Relaxed structures: Co3NiAs3S5

One point defect at a time was put into Co3NiAs3S5: S vacancy (site 2 of 3); As vacancy. The perfect cell has 24 atoms. Its lattice was held, and the atoms relaxed.

A neutral S vacancy (site 2 of 3) in Co3NiAs3S5 (R3), 24-atom cell, relaxed in r2SCAN:
{"group": "R3", "cell": {"a": 7.853, "c": 19.385}, "sites": [["As", "9b", 0.0013, 0.7425, 0.5676], ["As", "9b", 0.0059, 0.7527, 0.0709], ["Co", "9b", 0.0003, 0.4947, 0.0051], ["Co", "9b", 0.0255, 0.5021, 0.5029], ["Ni", "3a", 0, 0, 0.0019], ["Ni", "3a", 0, 0, 0.5013], ["S", "3a", 0, 0, 0.3074], ["S", "3a", 0, 0, 0.6932], ["S", "3a", 0, 0, 0.8126], ["S", "9b", 0.0853, 0.4112, 0.1067], ["S", "9b", 0.0875, 0.4094, 0.6058]]}

A neutral S vacancy (site 2 of 3) in Co3NiAs3S5 (R3), 24-atom cell, relaxed in PBEsol:
{"group": "R3", "cell": {"a": 7.731, "c": 19.262}, "sites": [["As", "9b", 0.0048, 0.744, 0.4329], ["As", "9b", 0.0834, 0.6684, 0.596], ["Co", "9b", 0.0009, 0.4922, 0.9945], ["Co", "9b", 0.165, 0.3574, 0.8299], ["Ni", "3a", 0, 0, 0.4999], ["Ni", "3a", 0, 0, 0.9993], ["S", "3a", 0, 0, 0.1858], ["S", "3a", 0, 0, 0.3082], ["S", "3a", 0, 0, 0.6918], ["S", "9b", 0.0047, 0.2536, 0.56], ["S", "9b", 0.0093, 0.2563, 0.0605]]}

A neutral S vacancy (site 2 of 3) in Co3NiAs3S5 (R3), 24-atom cell, relaxed in r2SCAN+rVV10:
{"group": "R3", "cell": {"a": 7.82, "c": 19.34}, "sites": [["As", "9b", 0.0001, 0.742, 0.5675], ["As", "9b", 0.0054, 0.7527, 0.0709], ["Co", "9b", 0, 0.4943, 0.0051], ["Co", "9b", 0.0243, 0.5012, 0.503], ["Ni", "3a", 0, 0, 0.0016], ["Ni", "3a", 0, 0, 0.5011], ["S", "3a", 0, 0, 0.3073], ["S", "3a", 0, 0, 0.6932], ["S", "3a", 0, 0, 0.8128], ["S", "9b", 0.0852, 0.4116, 0.1067], ["S", "9b", 0.0873, 0.4095, 0.6059]]}

A neutral As vacancy in Co3NiAs3S5 (R3), 24-atom cell, spin-polarized, relaxed in r2SCAN:
23
Lattice="3.9267 -6.8013 0 3.9267 6.8013 0 0 4.5342 6.4616" pbc="T T T"
S 3.906 -2.246 0.434
S 5.899 0.05 1.168
S 1.076 1.707 1.189
S 4.7 4.984 1.217
As 2.906 0.6 1.917
As 5.869 2.212 1.919
S 3.945 -2.281 2.618
Co 0.053 2.284 3.129
Co 5.86 5.636 3.136
Co 5.884 -1.062 3.171
Ni 3.948 2.228 3.263
S 3.965 6.804 3.666
S 4.855 0.505 4.423
S 1.979 2.369 4.362
S 4.947 3.939 4.364
As 3.001 -0.527 5.143
As 6.823 2.856 5.127
As 1.983 4.489 5.166
S 3.97 6.815 5.897
Co 5.875 1.09 6.339
Co 1.936 1.179 6.377
Co 3.977 4.528 6.383
Ni 0.008 4.53 6.452

A neutral As vacancy in Co3NiAs3S5 (R3), 24-atom cell, spin-polarized, relaxed in PBEsol:
23
Lattice="3.8655 -6.6953 0 3.8655 6.6953 0 0 4.4635 6.4206" pbc="T T T"
Ni 0.007 -0.002 0.014
S 3.891 -2.225 0.378
S 5.807 0.02 1.169
S 1.042 1.707 1.157
S 4.663 4.908 1.208
As 2.878 0.569 1.906
As 5.788 2.213 1.911
S 3.917 -2.229 2.66
Co 0.068 2.232 3.107
Co 5.768 5.533 3.115
Co 5.758 -1.012 3.158
Ni 3.885 2.193 3.262
S 3.871 6.694 3.584
S 1.946 2.295 4.334
S 4.85 3.901 4.333
S 4.828 0.503 4.384
As 2.911 -0.534 5.119
As 6.722 2.787 5.101
As 1.951 4.44 5.132
S 3.858 6.73 5.945
Co 5.743 1.043 6.259
Co 1.918 1.185 6.318
Co 3.934 4.457 6.334

A neutral As vacancy in Co3NiAs3S5 (R3), 24-atom cell, spin-polarized, relaxed in r2SCAN+rVV10:
23
Lattice="3.9099 -6.7722 0 3.9099 6.7722 0 0 4.5148 6.4467" pbc="T T T"
S 3.891 -2.237 0.427
S 5.874 0.045 1.164
S 1.066 1.701 1.184
S 4.675 4.96 1.216
As 2.898 0.599 1.914
As 5.841 2.207 1.916
S 3.932 -2.272 2.616
Co 0.053 2.272 3.122
Co 5.836 5.612 3.129
Co 5.863 -1.063 3.158
Ni 3.928 2.223 3.255
S 3.947 6.774 3.651
S 4.841 0.504 4.413
S 1.971 2.354 4.351
S 4.921 3.926 4.352
As 2.987 -0.525 5.131
As 6.796 2.844 5.116
As 1.974 4.473 5.153
S 3.951 6.786 5.892
Co 5.853 1.087 6.331
Co 1.928 1.175 6.361
Ni 0.008 4.512 6.438
Co 3.962 4.509 6.367
